Relaxed structures from a DFT study of an O vacancy near the interface of amorphous Al2O3 on amorphous InGa3Zn2O8

They can include metastable forms and reference structures, such as a clean host or a free molecule. Learned potentials proposed many of the starting structures, and made any amorphous part.

A periodic cell (Al104Ga60In20O315Zn40, charge +1, net moment 1 μB), relaxed in HSE06:
539
Lattice="11 11 0 -11 11 0 0 0 25.3497" pbc="T T T"
Ga -2.627 3.941 0.226
O -3.138 9.373 0.219
O 7.86 9.361 0.217
Ga -2.638 14.936 0.214
O 0.282 9.902 0.284
O 0.274 20.898 0.268
In 2.538 3.904 0.401
In 2.535 14.881 0.407
O -5.383 7.187 0.714
O 5.588 7.189 0.661
Zn -3.467 11.319 0.71
Zn 7.508 11.306 0.693
Zn -7.405 11.675 0.67
Zn 3.6 11.653 0.672
Ga -1.422 9.091 0.918
Ga -1.423 20.08 0.917
Ga 3.464 7.338 0.998
Ga -5.454 16.25 0.963
Ga 5.535 16.235 0.956
Ga 3.431 18.325 0.979
O -2.057 5.497 1.139
O 3.688 5.464 1.127
O -2.061 16.483 1.143
O 3.678 16.459 1.113
In -0.027 6.201 1.226
O 1.523 7.718 1.18
O -5.195 14.199 1.197
O 5.778 14.179 1.204
In -0.031 17.182 1.22
O 1.503 18.706 1.165
O -2.033 2.859 1.607
Zn -0.086 2.883 1.64
O -2.014 13.846 1.581
Zn -0.068 13.881 1.64
O 0.328 0.996 1.728
O -7.734 10.12 1.746
O 0.343 11.995 1.742
O -8.029 13.3 1.659
O 2.966 13.281 1.675
O 3.284 10.098 1.758
Zn -9.575 9.673 1.885
Zn 1.436 9.676 1.9
O -2.031 10.543 2.148
O 8.957 10.534 2.137
O 6.249 11.341 2.191
O -4.723 11.368 2.204
O 0.727 4.486 2.308
O -1.148 7.804 2.308
O 0.731 15.481 2.339
O -1.138 18.791 2.314
Ga -4.966 13.114 2.62
Ga 6.003 13.085 2.624
O -7.088 7.808 2.747
O -5.043 5.503 2.797
Zn -2.714 6.393 2.769
O 3.936 7.794 2.795
O -5.026 16.531 2.807
Zn -2.72 17.4 2.752
O -3.768 7.988 3.113
O 7.236 7.976 3.134
Ga -0.721 11.391 3.13
Ga 10.268 11.385 3.113
Zn -2.356 3.623 3.305
Ga -5.407 7.284 3.322
Zn -2.3 14.65 3.261
Ga 5.603 7.288 3.441
Ga -8.194 13.021 3.441
Ga 3.844 9.841 3.476
Ga -7.172 9.882 3.458
In -3.733 9.998 3.469
In 7.263 9.991 3.451
Ga 2.795 12.994 3.459
O 0.357 9.842 3.596
O 0.342 20.831 3.58
O -6.37 13.564 3.846
O 0.892 6.744 3.882
O -3.734 13.473 3.948
O 4.614 13.528 3.873
Zn -6.269 15.607 3.916
Zn 4.748 15.566 3.927
O 0.924 17.725 3.896
Ga 1.211 4.824 4.044
Ga -0.341 8.097 3.953
O 7.227 13.408 3.967
Ga -0.321 19.069 3.962
O -8.151 11.363 4.138
Ga 1.225 15.816 4.084
O 2.866 11.332 4.152
O -1.07 1.802 4.282
O -2.368 5.208 4.309
Zn 2.745 7.127 4.317
O -1.029 12.828 4.295
O -2.296 16.22 4.285
Zn 2.781 18.13 4.283
O -5.604 9.74 4.387
O 5.414 9.667 4.399
O 1.708 2.948 4.538
O 3.039 5.208 4.618
O 1.723 13.937 4.577
O 3.065 16.197 4.679
O -8.074 8.915 5.003
O 8.547 10.634 4.976
O -2.424 10.671 4.966
O -5.906 7.205 5.145
O 2.958 8.885 5.056
Zn -9.434 10.334 5.098
Zn 1.592 10.299 5.12
Ga -2.736 12.511 5.214
Ga 8.236 12.47 5.246
O 5.153 7.142 5.267
O -1.061 8.034 5.61
Ga 5.426 13.42 5.586
Ga -5.564 13.464 5.55
O -5.126 15.269 5.647
O -1.005 18.991 5.64
O 5.841 15.232 5.652
Zn -0.381 2.897 5.821
O 0.422 4.685 5.757
O 0.483 15.679 5.831
Zn -0.31 13.874 5.87
Ga -6.426 8.839 5.962
Ga 4.616 8.789 6.016
O -4.411 12.153 6.09
In -3.256 4.95 6.211
O 6.576 12.121 6.171
In -3.201 15.925 6.151
Zn 4.75 16.871 6.433
O -2.313 2.824 6.516
In 2.341 3.849 6.468
Zn -0.346 6.33 6.525
O -2.284 13.836 6.528
In 2.41 14.861 6.516
Zn 4.765 5.786 6.575
Zn -0.31 17.301 6.624
In 9.009 9.503 6.693
In -1.956 9.562 6.714
O 0.564 10.326 6.703
O -7.008 13.451 6.705
O 0.531 21.287 6.673
O 3.985 13.412 6.761
O -6.51 10.44 6.979
O 4.52 10.361 7.036
O -3.966 9.177 7.242
O 7.011 9.082 7.267
O 0.87 2.434 7.38
O 1.208 7.116 7.376
Ga -4.742 10.825 7.36
O -1.871 5.699 7.466
Ga 6.291 10.77 7.464
O 0.944 13.461 7.473
O -1.916 16.714 7.471
O 1.253 18.062 7.512
O 3.377 5.106 7.694
O -4.746 6.01 7.668
Zn -9.514 11.587 7.715
Zn 1.55 11.611 7.712
O -6.826 8.036 7.773
Ga 0.785 8.787 7.782
O 3.572 16.088 7.753
O -4.749 16.867 7.846
Ga 0.777 19.759 7.766
O 4.187 7.957 7.881
O -2.161 11.246 8.11
O 8.674 11.213 8.081
Ga -6.591 12.913 8.395
O -0.947 8.862 8.504
Ga 4.386 12.906 8.478
In -2.943 13.194 8.525
In 7.946 13.204 8.503
O -0.971 19.898 8.488
Zn 2.673 6.671 8.62
Ga -7.179 9.769 8.645
Ga 3.831 9.714 8.708
O -4.899 12.185 8.675
Zn 2.789 17.682 8.743
In -4.878 7.817 8.792
O 6.052 12.143 8.757
In 6.129 7.762 8.87
O -9.004 9.524 8.867
O 2.002 9.459 8.936
O 3.11 11.691 8.893
O -7.901 11.756 8.868
Ga 5.373 15.831 8.949
Ga 0.248 2.686 9.124
O -3.951 3.986 9.066
Zn -2.293 5.115 9.232
Ga -5.373 15.766 9.237
Ga 0.398 13.696 9.26
Zn -2.157 16.099 9.286
O -3.766 14.904 9.415
O 0.163 0.837 9.627
O -1.435 3.19 9.557
O -5.575 9.702 9.628
O -1.311 14.193 9.571
O -6.548 14.301 9.612
O 5.458 9.671 9.66
Ga 9.514 10.901 9.745
O 4.428 14.292 9.67
O 1.462 3.897 9.781
Ga -1.433 10.913 9.816
O 0.218 11.854 9.792
Ga -1.544 7.885 9.941
O 1.574 14.951 9.907
Ga -1.534 18.912 9.949
O -6.204 6.298 9.977
O -3.269 7.306 9.988
O -0.811 17.275 10.144
O -3.271 18.371 10.146
O 5.06 6.189 10.268
Zn -9.18 10.989 10.312
O -1.014 6.195 10.41
Zn 1.875 10.991 10.357
O 1.994 6.846 10.533
Zn -4.714 11.233 10.552
Zn 6.231 11.227 10.626
O -2.794 12.013 10.587
O 8.176 11.971 10.6
Ga 2.953 3.261 10.669
O 2.064 17.841 10.717
Ga 3.051 14.351 10.883
O -1.247 9.448 11.025
O -1.168 20.48 10.988
In 0.67 5.326 11.189
O -8.156 9.748 11.332
O 2.959 9.779 11.342
In 0.618 16.364 11.256
O -8.653 12.695 11.436
O 2.411 12.728 11.524
In -1.878 2.554 11.705
Zn -3.171 6.252 11.749
In -1.931 13.675 11.67
Ga 2.232 8.193 11.771
Ga 4.401 17.351 11.784
Zn -3.392 17.454 11.911
O 3.287 4.49 12.015
Ga 4.439 5.984 11.978
O -5.769 11.969 12.001
Ga 2.132 19.221 11.954
O 0.049 14.422 12.131
O 3.568 15.642 12.106
O -2.329 15.815 12.099
O -0.033 3.471 12.151
O -2.827 4.394 12.177
O 5.298 11.936 12.184
O -4.935 6.863 12.42
Zn -7.392 11.09 12.462
Zn 3.559 11.197 12.523
Ga 1.015 1.556 12.75
O -0.719 0.995 12.828
O 3.591 7.418 12.831
Ga 0.954 12.605 12.756
Ga -1.11 20.204 12.836
O 0.668 8.271 12.929
Ga -1.125 9.014 12.861
O -5.013 16.664 12.931
O -2.639 19.072 12.942
O -2.48 7.763 13.007
O -0.894 12.181 13.009
O 3.496 18.481 12.999
O 0.564 19.309 13.07
O -3.533 13.798 13.238
O 0.73 5.615 13.28
Ga -5.226 13.161 13.254
O 0.498 16.657 13.364
Ga -4.257 8.209 13.516
O -9.05 11.107 13.511
O 1.813 11.061 13.489
Zn 3.398 3.515 13.649
Ga 6.25 12.63 13.576
O -4.368 10.009 13.692
O 8.089 13.072 13.72
O 6.03 14.505 13.74
Al -2.77 15.35 13.716
Zn 4.229 15.098 13.802
Al -3.196 4.031 13.869
Al 0.177 4.077 13.907
Al 0.251 15.019 13.931
O 1.51 2.812 14.002
O 6.734 10.445 14.094
O 1.443 13.73 14.08
Al 0.766 7.05 14.236
Ga 7.238 8.72 14.218
Al 0.587 18.065 14.39
O -1.173 9.919 14.481
O 9.675 10.041 14.472
O -1.454 4.087 14.627
Al 3.778 7.517 14.634
Ga 9.456 11.965 14.623
O -1.369 14.773 14.612
O -3.246 16.72 14.722
O -3.519 5.565 14.826
Al -7.281 7.521 14.831
Ga -1.291 11.781 14.782
Al -5.081 16.734 14.771
O 4.146 5.729 14.879
O 5.785 7.634 14.919
O 3.396 9.295 15.043
O -5.446 12.46 15.023
O 4.219 16.731 15.024
O -5.174 7.636 15.105
O -7.586 9.346 15.059
Al -8.932 10.536 15.136
Al 2.023 10.485 15.111
Al -4.476 10.919 15.156
O 2.151 6.922 15.257
O -0.591 7.223 15.306
O 2.067 17.818 15.263
O 5.605 12.452 15.366
O -0.742 18.386 15.516
O 3.316 3.472 15.607
O 3.352 14.455 15.564
Al -5.116 5.847 15.674
Al -2.175 6.458 15.667
Al 6.575 11.032 15.748
O -0.363 1.992 15.831
O 0.905 4.354 15.791
Al 2.633 5.231 15.826
O -2.889 11.489 15.793
Al 1.634 13.513 15.849
O 0.893 15.291 15.834
Al 1.54 2.568 15.854
Al 2.574 16.155 15.853
O 8.082 8.398 15.953
Al -0.922 8.896 15.98
O 2.417 11.928 16.049
O -8.614 12.017 16.042
O -4.994 15.202 16.025
Al -2.341 17.62 15.999
Al -1.022 20.132 16.042
O 0.734 20.754 16.031
O -2.617 8.188 16.091
O 0.759 9.65 16.068
O 8.268 11.404 16.128
O -0.317 12.832 16.057
Al -6.103 13.794 16.106
Al 4.845 13.785 16.285
Al -1.132 3.614 16.401
O -5.157 9.868 16.412
Al -1.118 14.519 16.417
O 5.731 9.776 16.563
O 5.849 15.212 16.569
Al -4.288 8.275 16.696
Al -6.823 9.407 16.677
Al 4.069 9.378 16.683
Al 6.314 8.073 16.831
O -1.866 16.146 16.902
O -2.816 2.943 16.996
O -1.923 5.233 16.951
O -6.923 7.691 16.956
O -2.841 13.897 16.982
O 4.337 7.697 17.119
O -3.991 17.405 17.108
O -4.233 6.432 17.196
Al -3.627 15.512 17.203
Al -3.599 4.508 17.379
Al -2.942 12.228 17.444
O 2.7 5.372 17.584
O -7.967 10.258 17.603
Al 8.135 12.326 17.623
O -6.49 13.073 17.634
O 2.667 16.334 17.597
O 2.991 10.191 17.678
Al 1.285 20.701 17.739
O 1.691 2.631 17.778
Al 1.257 9.623 17.797
O 4.389 13.007 17.756
O 1.696 13.584 17.765
Al 2.807 12.024 17.948
Al -8.136 12.1 17.882
O -0.765 20.2 18.019
O -0.658 9.105 18.118
Al 2.943 18.014 18.123
O -0.529 3.516 18.183
Al 3.058 7.012 18.173
O 1.572 7.959 18.238
O -0.537 14.477 18.193
O 1.488 19.024 18.194
O -4.346 11.617 18.306
O 6.638 11.63 18.267
Al 1.34 4.404 18.355
O -4.03 8.602 18.427
O -1.53 11.792 18.424
Al 1.323 15.34 18.358
O 6.896 8.505 18.477
Al 0.046 12.793 18.457
Al 0.096 1.87 18.572
O 0.239 5.766 18.585
O 1.023 11.226 18.565
O -9.964 11.259 18.577
O 9.52 11.929 18.607
O 0.262 16.744 18.585
Al -3.631 6.897 18.93
Al -1.42 16.06 18.882
Al -3.605 17.83 18.925
Al -0.118 18.455 18.905
Al -1.42 5.11 18.967
Al -0.107 7.457 18.973
O -3.409 15.812 18.989
O -1.858 17.896 18.961
O -3.365 4.83 19.102
O -1.883 6.912 19.11
Al -5.692 12.599 19.185
Al -1.43 10.254 19.332
Al 9.59 10.296 19.336
Al 5.237 12.572 19.264
Al -4.504 10.088 19.387
Al 6.485 10.061 19.381
O -6.16 9.379 19.635
O -7.422 11.988 19.604
O 4.838 9.376 19.683
O 3.51 11.908 19.711
O 3.628 6.805 19.802
O 3.549 17.827 19.75
O 2.014 4.297 20.077
O -4.933 6.486 20.076
O 6.113 6.451 20.099
O -4.873 13.924 20.131
O 6.08 13.952 20.135
O 2 15.248 20.069
O -2.919 10.092 20.218
O 8.091 10.076 20.183
O 0.581 12.916 20.198
O 0.647 1.932 20.265
Al -4.744 4.745 20.522
Al -9.889 11.174 20.48
Al 1.086 11.182 20.462
Al -4.704 15.707 20.506
Al -5.994 7.864 20.63
O 2.162 9.736 20.573
O -8.75 9.791 20.576
Al -7.071 10.534 20.644
O -5.157 11.486 20.606
O 5.911 11.504 20.603
O -1.142 15.764 20.625
O 0.29 18.556 20.626
O -1.087 4.715 20.681
O 0.314 7.5 20.689
Al 5.061 7.848 20.656
Al 3.832 10.416 20.699
O -0.455 10.351 20.761
Al 3.04 16.519 20.804
O -0.427 21.337 20.758
Al 3.086 5.522 20.851
Al 1.383 14.04 21.233
Al 1.45 3.078 21.258
O 4.496 4.586 21.379
O 4.47 15.634 21.384
Al 1.832 8.168 21.547
Al -4.295 12.829 21.487
Al 6.698 12.865 21.485
Al 0.114 16.885 21.47
Al 1.837 19.179 21.511
Al 0.174 5.837 21.552
O -4.652 8.627 21.594
O 6.389 8.62 21.602
O 1.937 6.282 21.943
O -7.314 8.185 21.877
O 3.704 8.276 21.875
Al -3.281 9.589 21.884
Al 7.735 9.613 21.87
O 1.866 17.261 21.883
O -3.713 4.911 22.033
O -2.619 13.353 21.977
O 8.366 13.38 21.982
O -3.686 15.879 22.022
Al -2.025 4.256 22.15
Al -1.982 15.234 22.136
O -8.194 13.449 22.248
O -9.882 11.41 22.272
O 1.119 11.433 22.251
O 2.766 13.491 22.259
O 0.554 4.024 22.403
O 0.421 14.955 22.36
O -6.966 10.953 22.461
O 4.022 10.969 22.462
Al -0.265 10.197 22.58
Al -0.262 21.192 22.585
O -1.794 9.068 22.705
Al -6.745 14.385 22.654
Al 4.23 14.414 22.652
O -1.121 17.069 22.726
O -1.789 20.08 22.701
O -1.115 6.048 22.762
O -3.785 11.114 22.839
O 7.225 11.122 22.845
O -5.262 13.45 22.843
O 5.719 13.474 22.839
O 0.923 8.855 23.04
Al -8.408 11.824 23.039
Al 2.584 11.855 23.034
O 0.922 19.837 23.019
O 5.106 6.43 23.336
O -5.905 6.409 23.436
Al -4.333 16.775 23.419
Al -4.339 5.78 23.453
Al -1.662 7.489 23.541
Al -6.701 7.925 23.481
Al 4.299 7.936 23.478
Al -5.515 10.821 23.514
Al 5.485 10.829 23.498
Al -2.452 12.368 23.464
Al 8.546 12.382 23.466
Al -1.668 18.492 23.528
O -1.661 3.793 23.943
O -0.949 11.481 23.864
O 10.047 11.491 23.861
O -1.67 14.806 23.95
O -3.331 7.125 24.031
O -3.333 18.121 24.019
Al 0.104 3.981 24.069
O -5.532 9.158 24.136
O 5.469 9.169 24.123
Al 0.096 14.961 24.057
O -6.876 14.488 24.41
O 4.116 14.487 24.414
O 2.974 8.025 24.637
O 2.966 19.03 24.632
O -8.838 11.551 24.687
O 2.166 11.551 24.683
O -4.303 4.589 24.834
Al 1.144 8.402 24.783
Al -5.222 13.601 24.767
Al 5.771 13.601 24.767
O -4.31 15.603 24.819
Al 1.13 19.394 24.767
O -5.816 11.868 24.901
O 5.184 11.867 24.893
O -3.404 12.914 24.861
O 7.591 12.918 24.865
O 0.981 5.163 25.009
O -0.645 7.718 24.977
Al 6.651 8.198 25.033
O 0.979 16.14 25
O -0.655 18.708 24.97
O 0.573 2.599 25.059
Al -4.347 8.197 25.057
O 0.576 13.588 25.059
Al 0.451 0.756 25.213
Al 0.458 11.749 25.222
